Relaxed structures from a DFT study of Ir(Me-amd)(CO) adsorbed on Al/Ir-terminated IrAl(110)

They can include metastable forms and reference structures, such as a clean host or a free molecule. Learned potentials proposed many of the starting structures, and made any amorphous part.

A slab (Al32C5H9Ir33N2O), relaxed in rev-vdW-DF2 with the first 32 atoms held:
82
Lattice="10.4141 0 0 -3.4714 9.8185 0 0 0 25" pbc="T T F"
Ir 0.868 1.227 6
Al 3.471 1.227 6
Ir 6.075 1.227 6
Al 8.678 1.227 6
Al 0 3.682 6
Ir 2.603 3.682 6
Al 5.207 3.682 6
Ir 7.81 3.682 6
Ir -0.868 6.136 6
Al 1.736 6.136 6
Ir 4.339 6.136 6
Al 6.943 6.136 6
Al -1.736 8.591 6
Ir 0.868 8.591 6
Al 3.471 8.591 6
Ir 6.075 8.591 6
Al 0 0 8.126
Ir 2.603 0 8.126
Al 5.207 0 8.126
Ir 7.81 0 8.126
Ir -0.868 2.455 8.126
Al 1.736 2.455 8.126
Ir 4.339 2.455 8.126
Al 6.943 2.455 8.126
Al -1.736 4.909 8.126
Ir 0.868 4.909 8.126
Al 3.471 4.909 8.126
Ir 6.075 4.909 8.126
Ir -2.603 7.364 8.126
Al 0 7.364 8.126
Ir 2.603 7.364 8.126
Al 5.207 7.364 8.126
Ir 6.082 1.222 10.193
Ir 0.833 1.252 10.208
Ir 2.564 3.711 10.215
Al 5.195 3.672 10.238
Ir 7.836 3.651 10.212
Ir -0.843 6.119 10.232
Ir 4.336 6.138 10.191
Ir 0.871 8.594 10.194
Al 3.48 8.591 10.242
Ir 6.094 8.579 10.203
Al 3.475 1.241 10.262
Al 8.678 1.214 10.307
Al -0.006 3.687 10.312
Al 1.733 6.148 10.328
Al 6.943 6.139 10.3
Al -1.732 8.593 10.28
Ir 2.617 0.053 12.257
Ir 4.353 2.477 12.272
Ir 6 4.849 12.253
Ir -2.603 7.403 12.312
Ir 2.671 7.427 12.283
Ir 4.316 9.766 12.275
Al 1.802 2.442 12.445
Ir -0.83 2.47 12.427
Ir 0.848 4.849 12.438
Al 8.51 4.854 12.41
Al 6.94 9.8 12.433
Al 6.927 2.401 12.474
Al 3.452 4.934 12.458
Al 5.245 7.337 12.528
Al 0.098 7.51 12.462
Al 5.211 0.049 12.563
Ir -0.876 6.114 14.185
N -0.665 2.672 14.541
N 0.644 4.677 14.604
H 8.72 0.844 14.681
H 2.211 6.054 14.845
C -0.071 3.637 15.217
C -2.106 7.033 15.211
C 9.024 1.664 15.338
H 2.591 4.4 15.425
C 1.811 5.182 15.372
H 8.106 2.098 15.773
O 7.552 7.61 15.888
H 9.653 1.255 16.144
H 1.543 5.497 16.39
C -0.13 3.648 16.727
H -1.101 3.289 17.081
H 0.008 4.66 17.117
H 0.648 2.996 17.159

A slab (Al32C5H9Ir33N2O), relaxed in rev-vdW-DF2 with the first 32 atoms held:
82
Lattice="10.4141 0 0 -3.4714 9.8185 0 0 0 25" pbc="T T F"
Ir 0.868 1.227 6
Al 3.471 1.227 6
Ir 6.075 1.227 6
Al 8.678 1.227 6
Al 0 3.682 6
Ir 2.603 3.682 6
Al 5.207 3.682 6
Ir 7.81 3.682 6
Ir -0.868 6.136 6
Al 1.736 6.136 6
Ir 4.339 6.136 6
Al 6.943 6.136 6
Al -1.736 8.591 6
Ir 0.868 8.591 6
Al 3.471 8.591 6
Ir 6.075 8.591 6
Al 0 0 8.126
Ir 2.603 0 8.126
Al 5.207 0 8.126
Ir 7.81 0 8.126
Ir -0.868 2.455 8.126
Al 1.736 2.455 8.126
Ir 4.339 2.455 8.126
Al 6.943 2.455 8.126
Al -1.736 4.909 8.126
Ir 0.868 4.909 8.126
Al 3.471 4.909 8.126
Ir 6.075 4.909 8.126
Ir -2.603 7.364 8.126
Al 0 7.364 8.126
Ir 2.603 7.364 8.126
Al 5.207 7.364 8.126
Ir 0.875 1.223 10.193
Al 3.474 1.22 10.242
Ir 6.072 1.229 10.191
Al 8.684 1.242 10.238
Ir 2.601 3.678 10.194
Ir 7.769 3.71 10.215
Ir 4.364 6.119 10.232
Ir -0.903 6.161 10.209
Ir 0.885 8.578 10.203
Ir 6.112 8.577 10.211
Al -0.012 3.674 10.262
Al 5.195 3.68 10.329
Al 1.734 6.133 10.28
Al 6.936 6.141 10.312
Al -1.723 8.596 10.307
Al 3.469 8.59 10.3
Ir 2.645 0.039 12.275
Ir 7.842 0.091 12.253
Ir 4.302 2.37 12.283
Ir 9.53 2.434 12.272
Ir 0.823 4.879 12.257
Ir 2.566 7.351 12.312
Al -1.702 4.852 12.446
Ir 6.125 4.948 12.438
Ir 7.809 7.324 12.427
Al 0.016 7.373 12.434
Al 5.202 7.54 12.41
Al 0.045 0.033 12.473
Al 6.912 2.465 12.458
Al 3.366 4.767 12.462
Al 1.774 9.792 12.528
Al 1.691 2.435 12.563
Ir 4.357 6.151 14.185
N 7.666 7.106 14.541
N 6.218 5.199 14.604
H -1.366 8.685 14.684
H 5.449 3.26 14.847
C 6.953 6.226 15.217
C 3.081 7.005 15.211
C -2.05 8.133 15.337
H 7.135 3.46 15.425
C 6.137 3.931 15.373
H -2.77 8.86 15.753
O 2.285 7.526 15.889
H -1.469 7.685 16.157
H 5.751 4.078 16.391
C 6.912 6.288 16.726
H 6.012 5.804 17.115
H 6.9 7.327 17.07
H 7.794 5.797 17.169

A slab (Al32C5H9Ir33N2O), relaxed in rev-vdW-DF2 with the first 32 atoms held:
82
Lattice="10.4141 0 0 -3.4714 9.8185 0 0 0 25" pbc="T T F"
Ir 0.868 1.227 6
Al 3.471 1.227 6
Ir 6.075 1.227 6
Al 8.678 1.227 6
Al 0 3.682 6
Ir 2.603 3.682 6
Al 5.207 3.682 6
Ir 7.81 3.682 6
Ir -0.868 6.136 6
Al 1.736 6.136 6
Ir 4.339 6.136 6
Al 6.943 6.136 6
Al -1.736 8.591 6
Ir 0.868 8.591 6
Al 3.471 8.591 6
Ir 6.075 8.591 6
Al 0 0 8.126
Ir 2.603 0 8.126
Al 5.207 0 8.126
Ir 7.81 0 8.126
Ir -0.868 2.455 8.126
Al 1.736 2.455 8.126
Ir 4.339 2.455 8.126
Al 6.943 2.455 8.126
Al -1.736 4.909 8.126
Ir 0.868 4.909 8.126
Al 3.471 4.909 8.126
Ir 6.075 4.909 8.126
Ir -2.603 7.364 8.126
Al 0 7.364 8.126
Ir 2.603 7.364 8.126
Al 5.207 7.364 8.126
Ir 0.864 1.232 10.192
Al 3.461 1.209 10.247
Ir 6.067 1.223 10.192
Ir 2.596 3.681 10.194
Ir 7.774 3.711 10.213
Ir -0.876 6.14 10.198
Ir 4.373 6.112 10.234
Al -1.721 8.605 10.246
Ir 0.893 8.579 10.205
Ir 6.073 8.599 10.191
Al 8.68 1.249 10.254
Al -0.026 3.682 10.253
Al 5.198 3.676 10.303
Al 1.742 6.14 10.296
Al 6.952 6.136 10.326
Al 3.473 8.582 10.294
Ir 2.601 0.002 12.277
Ir 7.825 0.076 12.261
Ir 4.281 2.38 12.257
Ir 9.522 2.493 12.274
Ir 0.768 4.883 12.26
Ir -2.553 7.45 12.257
Ir 2.612 7.369 12.32
Al 6.935 2.456 12.416
Ir 6.071 4.878 12.418
Al 5.283 7.538 12.442
Al 0.019 0.076 12.542
Al 1.688 2.423 12.531
Al 3.315 4.804 12.463
Al 0.035 7.378 12.461
Al 1.737 9.789 12.509
Al 8.635 4.929 12.812
Ir 4.428 6.117 14.177
N 6.062 4.817 14.604
H 4.756 3.147 14.744
N 8.346 5.352 14.765
H -0.004 5.637 14.965
H 6.431 2.82 15.288
C 5.613 3.566 15.288
C 7.173 5.319 15.32
C 3.249 6.955 15.328
C -0.919 5.821 15.548
H -0.989 6.903 15.748
O 2.471 7.459 16.04
H 5.312 3.772 16.327
H -0.839 5.281 16.503
C 6.949 5.766 16.735
H 7.313 6.8 16.845
H 5.884 5.748 16.99
H 7.515 5.147 17.449

A slab (Al32C5H9Ir33N2O), relaxed in rev-vdW-DF2 with the first 32 atoms held:
82
Lattice="10.4141 0 0 -3.4714 9.8185 0 0 0 25" pbc="T T F"
Ir 0.868 1.227 6
Al 3.471 1.227 6
Ir 6.075 1.227 6
Al 8.678 1.227 6
Al 0 3.682 6
Ir 2.603 3.682 6
Al 5.207 3.682 6
Ir 7.81 3.682 6
Ir -0.868 6.136 6
Al 1.736 6.136 6
Ir 4.339 6.136 6
Al 6.943 6.136 6
Al -1.736 8.591 6
Ir 0.868 8.591 6
Al 3.471 8.591 6
Ir 6.075 8.591 6
Al 0 0 8.126
Ir 2.603 0 8.126
Al 5.207 0 8.126
Ir 7.81 0 8.126
Ir -0.868 2.455 8.126
Al 1.736 2.455 8.126
Ir 4.339 2.455 8.126
Al 6.943 2.455 8.126
Al -1.736 4.909 8.126
Ir 0.868 4.909 8.126
Al 3.471 4.909 8.126
Ir 6.075 4.909 8.126
Ir -2.603 7.364 8.126
Al 0 7.364 8.126
Ir 2.603 7.364 8.126
Al 5.207 7.364 8.126
Ir 0.866 1.236 10.202
Ir 6.071 1.228 10.192
Al 8.666 1.204 10.243
Ir 2.563 3.698 10.223
Al 5.188 3.675 10.235
Ir 7.797 3.68 10.184
Ir -0.841 6.124 10.236
Ir 4.335 6.151 10.185
Ir 0.863 8.594 10.211
Ir 6.092 8.58 10.205
Al 3.466 1.242 10.265
Al 0 3.684 10.308
Al 1.719 6.14 10.328
Al 6.951 6.152 10.294
Al -1.731 8.598 10.291
Al 3.476 8.602 10.251
Ir 9.482 2.381 12.24
Ir 5.996 4.879 12.245
Ir 2.602 0.084 12.281
Ir 4.313 2.492 12.26
Ir -2.591 7.41 12.311
Ir 2.655 7.437 12.281
Ir 4.329 9.811 12.277
Al 8.519 4.798 12.401
Ir 0.757 4.907 12.421
Al 3.437 4.967 12.356
Al 5.213 0.068 12.534
Al 6.89 2.414 12.532
Al 5.246 7.381 12.507
Al 0.08 7.491 12.536
Al 6.938 9.81 12.488
Al 1.732 2.479 12.697
N 1.335 3.736 14.232
Ir -1 6.065 14.229
H 3.38 4.246 14.594
C 0.255 3.422 15.115
C 2.411 4.26 15.121
C -2.214 6.993 15.277
N -0.647 4.316 15.379
H 1.216 1.528 15.464
H 2.178 5.284 15.452
H 9.86 1.482 15.621
H 7.77 3.783 15.744
C 0.342 2.088 15.819
O 7.443 7.595 15.931
H 2.536 3.601 15.998
C 8.687 3.995 16.317
H 0.428 2.215 16.91
H 8.495 4.872 16.946
H 8.916 3.133 16.956
